Relaxed structures from a DFT study of CCC adsorbed on Al-terminated γ-TiAl(110)

They can include metastable forms and reference structures, such as a clean host or a free molecule. Learned potentials proposed many of the starting structures, and made any amorphous part.

A slab (Al48C3Ti36), relaxed in rev-vdW-DF2 with the first 48 atoms held:
87
Lattice="12.1905 0 0 -4.0635 11.2331 0 0 0 22.5" pbc="T T F"
Al 0 1.404 6
Al 4.064 1.404 6
Al 8.127 1.404 6
Al 0 4.212 6
Al 4.064 4.212 6
Al 8.127 4.212 6
Al 0 7.021 6
Al 4.064 7.021 6
Al 8.127 7.021 6
Al 0 9.829 6
Al 4.064 9.829 6
Al 8.127 9.829 6
Ti 2.032 0 7.404
Ti 6.095 0 7.404
Ti 10.159 0 7.404
Ti 2.032 2.808 7.404
Ti 6.095 2.808 7.404
Ti 10.159 2.808 7.404
Ti -2.032 5.617 7.404
Ti 2.032 5.617 7.404
Ti 6.095 5.617 7.404
Ti -2.032 8.425 7.404
Ti 2.032 8.425 7.404
Ti 6.095 8.425 7.404
Al 0 1.404 8.808
Al 4.064 1.404 8.808
Al 8.127 1.404 8.808
Al 0 4.212 8.808
Al 4.064 4.212 8.808
Al 8.127 4.212 8.808
Al 0 7.021 8.808
Al 4.064 7.021 8.808
Al 8.127 7.021 8.808
Al 0 9.829 8.808
Al 4.064 9.829 8.808
Al 8.127 9.829 8.808
Ti 2.032 0 10.212
Ti 6.095 0 10.212
Ti 10.159 0 10.212
Ti 2.032 2.808 10.212
Ti 6.095 2.808 10.212
Ti 10.159 2.808 10.212
Ti -2.032 5.617 10.212
Ti 2.032 5.617 10.212
Ti 6.095 5.617 10.212
Ti -2.032 8.425 10.212
Ti 2.032 8.425 10.212
Ti 6.095 8.425 10.212
Al 0.017 1.423 11.621
Al 8.117 1.427 11.618
Al 0 4.217 11.631
Al 4.064 4.202 11.639
Al 0.004 7.036 11.636
Al 4.068 7.029 11.641
Al 8.124 7.005 11.645
Al 4.055 9.817 11.617
Al 8.143 9.799 11.625
Al 4.057 1.396 11.655
Al 8.13 4.21 11.651
Al -0.003 9.838 11.655
Ti 10.153 0.001 12.836
Ti 2.028 5.624 13.025
Ti 6.122 0.009 13.053
Ti 1.996 2.799 13.055
Ti 6.112 2.806 13.091
Ti -1.983 5.614 13.066
Ti 6.056 5.616 13.07
Ti -2.055 8.418 13.069
Ti 2.066 8.449 13.077
Ti -2.111 11.227 13.119
Ti 10.169 2.791 13.158
Ti 6.074 8.442 13.159
Al 4.047 1.387 14.357
Al 4.039 4.18 14.352
Al 0.058 4.259 14.366
Al 8.089 4.274 14.364
Al 4.01 6.958 14.377
Al 8.168 6.976 14.353
Al 0.014 7.056 14.351
Al -0.003 9.847 14.355
Al 0.061 1.433 14.473
Al 8.067 1.436 14.475
Al 4 9.815 14.477
Al 8.181 9.788 14.471
C 10.156 1.295 14.627
C 6.09 9.94 14.626
C 9.731 0.002 14.967

A slab (Al48C3Ti36), relaxed in rev-vdW-DF2 with the first 48 atoms held:
87
Lattice="12.1905 0 0 -4.0635 11.2331 0 0 0 22.5" pbc="T T F"
Al 0 1.404 6
Al 4.064 1.404 6
Al 8.127 1.404 6
Al 0 4.212 6
Al 4.064 4.212 6
Al 8.127 4.212 6
Al 0 7.021 6
Al 4.064 7.021 6
Al 8.127 7.021 6
Al 0 9.829 6
Al 4.064 9.829 6
Al 8.127 9.829 6
Ti 2.032 0 7.404
Ti 6.095 0 7.404
Ti 10.159 0 7.404
Ti 2.032 2.808 7.404
Ti 6.095 2.808 7.404
Ti 10.159 2.808 7.404
Ti -2.032 5.617 7.404
Ti 2.032 5.617 7.404
Ti 6.095 5.617 7.404
Ti -2.032 8.425 7.404
Ti 2.032 8.425 7.404
Ti 6.095 8.425 7.404
Al 0 1.404 8.808
Al 4.064 1.404 8.808
Al 8.127 1.404 8.808
Al 0 4.212 8.808
Al 4.064 4.212 8.808
Al 8.127 4.212 8.808
Al 0 7.021 8.808
Al 4.064 7.021 8.808
Al 8.127 7.021 8.808
Al 0 9.829 8.808
Al 4.064 9.829 8.808
Al 8.127 9.829 8.808
Ti 2.032 0 10.212
Ti 6.095 0 10.212
Ti 10.159 0 10.212
Ti 2.032 2.808 10.212
Ti 6.095 2.808 10.212
Ti 10.159 2.808 10.212
Ti -2.032 5.617 10.212
Ti 2.032 5.617 10.212
Ti 6.095 5.617 10.212
Ti -2.032 8.425 10.212
Ti 2.032 8.425 10.212
Ti 6.095 8.425 10.212
Al -0.007 1.391 11.62
Al 4.071 1.379 11.624
Al -0.007 4.239 11.623
Al 4.072 4.226 11.621
Al 0.003 7.029 11.646
Al 4.062 7.018 11.631
Al 8.125 7.005 11.633
Al -0.003 9.82 11.646
Al 4.066 9.845 11.633
Al 8.129 9.832 11.631
Al 8.129 1.421 11.661
Al 8.126 4.195 11.661
Ti 2.032 2.808 12.851
Ti 6.096 8.425 13.009
Ti 2.017 0.002 13.142
Ti 10.192 0.015 13.059
Ti 6.001 2.799 13.115
Ti 10.254 2.817 13.116
Ti -2.017 5.624 13.073
Ti 2.047 5.615 13.142
Ti 6.064 5.602 13.059
Ti -2.089 8.429 13.065
Ti 2.089 8.421 13.065
Ti 2.015 11.225 13.073
Al 8.134 1.427 14.349
Al 8.12 4.188 14.349
Al 8.103 6.986 14.351
Al -0.038 7.081 14.35
Al 4.126 7.079 14.368
Al 0.038 9.768 14.35
Al 8.065 9.771 14.368
Al 4.088 9.864 14.351
Al 4.143 1.342 14.477
Al -0.085 1.359 14.479
Al -0.078 4.274 14.476
Al 4.149 4.258 14.479
C 2.029 1.496 14.666
C 2.035 4.12 14.666
C 2.034 2.808 15.004
